Relaxed structures from a DFT study of C2H5 adsorbed on Cu(111)

They can include metastable forms and reference structures, such as a clean host or a free molecule. Learned potentials proposed many of the starting structures, and made any amorphous part.

A slab (C2Cu64H5), relaxed in rev-vdW-DF2 with the first 32 atoms held:
71
Lattice="10.2041 0 0 -5.102 8.837 0 0 0 22.5" pbc="T T F"
Cu 1.276 0.736 6
Cu 3.826 0.736 6
Cu 6.378 0.736 6
Cu 8.929 0.736 6
Cu 0 2.946 6
Cu 2.551 2.946 6
Cu 5.102 2.946 6
Cu 7.653 2.946 6
Cu -1.276 5.155 6
Cu 1.275 5.155 6
Cu 3.826 5.155 6
Cu 6.378 5.155 6
Cu -2.551 7.364 6
Cu 0 7.364 6
Cu 2.551 7.364 6
Cu 5.102 7.364 6
Cu 0 0 8.083
Cu 2.551 0 8.083
Cu 5.102 0 8.083
Cu 7.653 0 8.083
Cu -1.276 2.209 8.083
Cu 1.275 2.209 8.083
Cu 3.826 2.209 8.083
Cu 6.378 2.209 8.083
Cu -2.551 4.418 8.083
Cu 0 4.418 8.083
Cu 2.551 4.418 8.083
Cu 5.102 4.418 8.083
Cu -3.827 6.628 8.083
Cu -1.276 6.628 8.083
Cu 1.276 6.628 8.083
Cu 3.826 6.628 8.083
Cu -0.036 1.489 10.142
Cu 2.517 1.492 10.143
Cu 5.075 1.491 10.146
Cu 7.624 1.488 10.139
Cu 1.244 3.696 10.143
Cu 6.348 3.695 10.145
Cu -0.029 5.91 10.147
Cu 2.525 5.914 10.142
Cu 5.071 5.914 10.142
Cu 3.793 8.123 10.142
Cu -1.307 3.722 10.173
Cu 3.798 3.702 10.153
Cu -2.574 5.912 10.159
Cu -3.84 8.112 10.168
Cu -1.303 8.117 10.152
Cu 1.213 8.105 10.188
Cu 1.233 0.77 12.207
Cu 3.79 0.793 12.179
Cu 6.339 0.762 12.198
Cu 8.886 0.759 12.209
Cu -0.031 2.961 12.203
Cu 2.516 2.969 12.215
Cu 5.069 2.971 12.217
Cu 7.614 2.966 12.202
Cu 1.273 5.16 12.176
Cu 3.795 5.181 12.214
Cu 6.323 5.167 12.178
Cu 2.512 7.385 12.197
Cu 5.06 7.389 12.205
Cu -1.294 5.174 12.253
Cu -2.592 7.406 12.25
Cu -0.087 7.359 12.302
C -1.174 6.685 14.047
H -1.309 5.605 14.28
H -2.162 7.134 14.288
H 0.85 6.782 14.909
H 0.004 8.343 14.896
C -0.135 7.259 15.026
H -0.467 7.089 16.066

A slab (C2Cu64H5), relaxed in rev-vdW-DF2 with the first 32 atoms held:
71
Lattice="10.2041 0 0 -5.102 8.837 0 0 0 22.5" pbc="T T F"
Cu 1.276 0.736 6
Cu 3.826 0.736 6
Cu 6.378 0.736 6
Cu 8.929 0.736 6
Cu 0 2.946 6
Cu 2.551 2.946 6
Cu 5.102 2.946 6
Cu 7.653 2.946 6
Cu -1.276 5.155 6
Cu 1.275 5.155 6
Cu 3.826 5.155 6
Cu 6.378 5.155 6
Cu -2.551 7.364 6
Cu 0 7.364 6
Cu 2.551 7.364 6
Cu 5.102 7.364 6
Cu 0 0 8.083
Cu 2.551 0 8.083
Cu 5.102 0 8.083
Cu 7.653 0 8.083
Cu -1.276 2.209 8.083
Cu 1.275 2.209 8.083
Cu 3.826 2.209 8.083
Cu 6.378 2.209 8.083
Cu -2.551 4.418 8.083
Cu 0 4.418 8.083
Cu 2.551 4.418 8.083
Cu 5.102 4.418 8.083
Cu -3.827 6.628 8.083
Cu -1.276 6.628 8.083
Cu 1.276 6.628 8.083
Cu 3.826 6.628 8.083
Cu 5.07 1.492 10.142
Cu 7.619 1.493 10.139
Cu 3.793 3.7 10.143
Cu 6.352 3.704 10.143
Cu -2.581 5.908 10.145
Cu -0.034 5.905 10.145
Cu 2.522 5.908 10.142
Cu 5.078 5.909 10.139
Cu -1.307 8.114 10.148
Cu 1.241 8.115 10.15
Cu 3.796 8.114 10.144
Cu -0.031 1.49 10.153
Cu 2.51 1.487 10.157
Cu -1.279 3.68 10.183
Cu 1.233 3.693 10.159
Cu -3.861 8.145 10.182
Cu 8.848 0.738 12.165
Cu 3.799 0.753 12.196
Cu 6.33 0.756 12.208
Cu 2.55 2.987 12.181
Cu 5.071 2.969 12.204
Cu 7.602 2.968 12.2
Cu -1.308 5.169 12.205
Cu 1.238 5.192 12.184
Cu 3.793 5.185 12.202
Cu 6.344 5.179 12.21
Cu -2.59 7.389 12.208
Cu -0.043 7.383 12.215
Cu 2.507 7.381 12.213
Cu 5.056 7.375 12.198
Cu 1.221 0.786 12.291
Cu -0.008 2.922 12.349
C 0.512 1.96 14.156
H 0.887 0.922 14.313
H -0.527 1.921 14.52
H 2.413 2.931 14.683
H 0.988 3.956 14.938
C 1.355 2.921 14.998
H 1.335 2.619 16.062

A slab (C2Cu64H5), relaxed in rev-vdW-DF2 with the first 32 atoms held:
71
Lattice="10.2041 0 0 -5.102 8.837 0 0 0 22.5" pbc="T T F"
Cu 1.276 0.736 6
Cu 3.826 0.736 6
Cu 6.378 0.736 6
Cu 8.929 0.736 6
Cu 0 2.946 6
Cu 2.551 2.946 6
Cu 5.102 2.946 6
Cu 7.653 2.946 6
Cu -1.276 5.155 6
Cu 1.275 5.155 6
Cu 3.826 5.155 6
Cu 6.378 5.155 6
Cu -2.551 7.364 6
Cu 0 7.364 6
Cu 2.551 7.364 6
Cu 5.102 7.364 6
Cu 0 0 8.083
Cu 2.551 0 8.083
Cu 5.102 0 8.083
Cu 7.653 0 8.083
Cu -1.276 2.209 8.083
Cu 1.275 2.209 8.083
Cu 3.826 2.209 8.083
Cu 6.378 2.209 8.083
Cu -2.551 4.418 8.083
Cu 0 4.418 8.083
Cu 2.551 4.418 8.083
Cu 5.102 4.418 8.083
Cu -3.827 6.628 8.083
Cu -1.276 6.628 8.083
Cu 1.276 6.628 8.083
Cu 3.826 6.628 8.083
Cu -0.033 1.49 10.137
Cu 2.518 1.49 10.142
Cu 5.072 1.488 10.148
Cu 7.623 1.491 10.14
Cu 6.345 3.697 10.149
Cu -0.031 5.905 10.145
Cu 5.071 5.912 10.142
Cu -3.859 8.121 10.14
Cu 3.793 8.121 10.139
Cu -1.307 3.716 10.169
Cu 1.243 3.712 10.164
Cu 3.798 3.697 10.151
Cu -2.573 5.904 10.159
Cu 2.515 5.909 10.155
Cu -1.289 8.103 10.168
Cu 1.227 8.107 10.171
Cu 1.236 0.763 12.207
Cu 3.79 0.753 12.193
Cu 6.338 0.756 12.195
Cu 8.888 0.763 12.208
Cu -0.038 2.943 12.186
Cu 2.517 2.965 12.208
Cu 5.064 2.962 12.216
Cu 7.611 2.966 12.205
Cu 1.247 5.187 12.238
Cu 3.797 5.174 12.206
Cu 6.332 5.175 12.201
Cu -2.626 7.406 12.189
Cu 2.544 7.403 12.188
Cu 5.061 7.388 12.207
Cu -1.319 5.194 12.255
Cu -0.036 7.326 12.306
C -0.082 6.038 14.052
H -0.937 5.364 14.284
H 0.812 5.428 14.3
H -1.06 7.817 14.902
H 0.712 7.918 14.887
C -0.137 7.231 15.022
H -0.104 6.866 16.065

A slab (C2Cu64H5), relaxed in rev-vdW-DF2 with the first 32 atoms held:
71
Lattice="10.2041 0 0 -5.102 8.837 0 0 0 22.5" pbc="T T F"
Cu 1.276 0.736 6
Cu 3.826 0.736 6
Cu 6.378 0.736 6
Cu 8.929 0.736 6
Cu 0 2.946 6
Cu 2.551 2.946 6
Cu 5.102 2.946 6
Cu 7.653 2.946 6
Cu -1.276 5.155 6
Cu 1.275 5.155 6
Cu 3.826 5.155 6
Cu 6.378 5.155 6
Cu -2.551 7.364 6
Cu 0 7.364 6
Cu 2.551 7.364 6
Cu 5.102 7.364 6
Cu 0 0 8.083
Cu 2.551 0 8.083
Cu 5.102 0 8.083
Cu 7.653 0 8.083
Cu -1.276 2.209 8.083
Cu 1.275 2.209 8.083
Cu 3.826 2.209 8.083
Cu 6.378 2.209 8.083
Cu -2.551 4.418 8.083
Cu 0 4.418 8.083
Cu 2.551 4.418 8.083
Cu 5.102 4.418 8.083
Cu -3.827 6.628 8.083
Cu -1.276 6.628 8.083
Cu 1.276 6.628 8.083
Cu 3.826 6.628 8.083
Cu -0.029 1.49 10.137
Cu 2.518 1.493 10.144
Cu 5.073 1.496 10.149
Cu 7.626 1.49 10.141
Cu 3.797 3.705 10.149
Cu 6.348 3.703 10.147
Cu 5.07 5.909 10.145
Cu -3.858 8.113 10.143
Cu -1.306 8.12 10.146
Cu 1.249 8.118 10.145
Cu 3.799 8.114 10.138
Cu -1.303 3.712 10.157
Cu 1.244 3.715 10.157
Cu -2.558 5.9 10.179
Cu -0.03 5.908 10.154
Cu 2.492 5.897 10.186
Cu 1.241 0.753 12.205
Cu 3.786 0.769 12.207
Cu 6.344 0.77 12.204
Cu 8.89 0.754 12.205
Cu -0.035 2.919 12.171
Cu 2.522 2.966 12.194
Cu 5.065 2.975 12.214
Cu 7.61 2.962 12.194
Cu 3.782 5.178 12.208
Cu 6.344 5.179 12.207
Cu -2.597 7.4 12.202
Cu -0.038 7.426 12.176
Cu 2.53 7.402 12.191
Cu 5.065 7.383 12.21
Cu -1.286 5.179 12.294
Cu 1.183 5.187 12.343
C 0.117 5.212 14.158
H -0.964 4.992 14.315
H 0.626 4.306 14.528
H -0.035 7.345 14.673
H 1.577 6.654 14.934
C 0.501 6.435 14.994
H 0.251 6.269 16.058
